Relaxed surfaces of CaLa2SnN (P4/mmm)

Miller indices refer to the conventional cell with roughly a = 5.1 Å, c = 5.0 Å. A slab's termination, or an adsorbate's site, needn't be the most stable one. Unless it was free, the lattice is the bulk crystal's, which may come from another functional.

A (100) slab (3 Ca, 6 La, 3 N and 3 Sn atoms), relaxed in r2SCAN+rVV10 with the first 5 atoms held:
15
Lattice="4.9213 0 0 0 5.0771 0 0 0 28.3328" pbc="T T F"
Ca 0 0 12.897
N 2.461 0 12.897
La 2.461 2.539 12.897
La 2.461 0 15.436
Sn 0 2.539 15.436
Ca 0 0 7.664
La 2.461 2.539 7.667
N 2.461 0 7.948
La 2.461 0 10.322
Sn 0 2.539 10.318
Ca 0 0 18.04
La 2.461 2.539 17.951
N 2.461 0 18.149
Sn 0 2.539 20.251
La 2.461 0 20.529

A (001) slab (3 Ca, 6 La, 3 N and 3 Sn atoms), relaxed in r2SCAN+rVV10 with the first 5 atoms held:
15
Lattice="5.0771 0 0 0 5.0771 0 0 0 27.9433" pbc="T T F"
Ca 0 0 12.741
Sn 2.539 2.539 12.741
N 0 0 15.202
La 2.539 0 15.202
La 0 2.539 15.202
Ca 0 0 7.682
Sn 2.539 2.539 8.052
N 0 0 10.231
La 2.539 0 10.211
La 0 2.539 10.211
Ca 0 0 17.673
Sn 2.539 2.539 17.727
N 0 0 20.003
La 2.539 0 20.206
La 0 2.539 20.206

A (110) slab (4 Ca, 8 La, 4 N and 4 Sn atoms), relaxed in r2SCAN+rVV10:
20
Lattice="4.9213 0 0 0 7.1801 0 0 0 30.0003" pbc="T T F"
La 2.461 5.56 8.077
Ca 0 3.393 9.368
N 2.461 3.905 9.522
Sn 0 7.059 9.822
La 2.461 1.667 11.238
La 2.461 5.241 11.568
Ca 0 0.035 13.195
N 2.461 0.056 13.163
Sn 0 3.531 13.224
La 2.461 1.866 14.911
La 2.461 5.456 15.09
Ca 0 3.625 16.805
N 2.461 3.646 16.837
Sn 0 7.121 16.776
La 2.461 1.651 18.433
La 2.461 5.257 18.762
Sn 0 3.469 20.178
N 2.461 0.315 20.478
Ca 0 6.983 20.632
La 2.461 1.97 21.924

A (101) slab (8 Ca, 16 La, 8 N and 8 Sn atoms), relaxed in r2SCAN+rVV10:
40
Lattice="7.0708 0 0 0 10.1543 0 0 0 29.7748" pbc="T T F"
La 0.306 0 8.11
Ca 2.978 5.077 8.188
N 5.716 0 9.524
La 5.312 2.672 9.536
La 5.312 7.483 9.536
N 4.985 5.077 9.644
Sn 1.73 2.528 9.707
Sn 1.73 7.626 9.707
La 3.509 0 11.18
Ca 0.075 5.077 11.184
Ca 7.043 0 11.477
La 3.576 5.077 11.597
N 1.836 0 13.078
Sn 5.26 2.502 13.057
Sn 5.26 7.652 13.057
La 1.696 2.524 13.161
N 1.62 5.077 13.179
La 1.696 7.63 13.161
Ca 3.596 0 14.714
La 6.841 5.077 14.797
La 0.009 0 14.978
Ca 3.255 5.077 15.061
N 5.23 0 16.596
La 5.155 2.553 16.614
La 5.155 7.601 16.614
Sn 1.59 2.575 16.718
N 5.015 5.077 16.697
Sn 1.59 7.579 16.718
La 3.275 0 18.178
Ca 6.879 5.077 18.298
Ca 6.775 0 18.59
La 3.342 5.077 18.595
N 1.865 0 20.131
Sn 5.121 2.549 20.068
Sn 5.121 7.605 20.068
La 1.539 2.406 20.239
La 1.539 7.749 20.239
N 1.135 5.077 20.251
Ca 3.873 0 21.586
La 6.544 5.077 21.665
